Relaxed structures from a DFT study of the gas-phase protolysis TaF5 + HCOOH → Ta(HCOO)F4 + HF

They can include metastable forms and fragments. Learned potentials proposed many of the starting structures.

A free molecule (1 C, 4 F, 1 H, 2 O and 1 Ta atoms, singlet), relaxed in ωB97X-D3(BJ):
9
pbc="F F F"
Ta -0.008 -0.477 -0.757
F -1.415 -1.508 -1.375
F 0.67 -1.859 0.317
F -0.682 1.096 -1.527
F 1.371 -0.61 -1.984
O 1.022 0.843 0.604
C 0.017 0.867 1.375
H 0.028 1.457 2.307
O -1.002 0.192 1.04

The reactants' complex (1 C, 5 F, 2 H, 2 O and 1 Ta atoms, singlet), relaxed in ωB97X-D3(BJ):
11
pbc="F F F"
Ta -0.045 -0.72 -1.121
F 0.355 -2.113 0.079
F -1.759 -1.393 -1.412
F -0.523 0.952 -1.84
F 1.568 0.159 -0.455
F 0.772 -1.425 -2.622
O -0.899 0.178 0.702
C -0.447 0.883 1.606
H -1.1 1.214 2.43
O 0.773 1.301 1.704
H 1.304 0.964 0.928
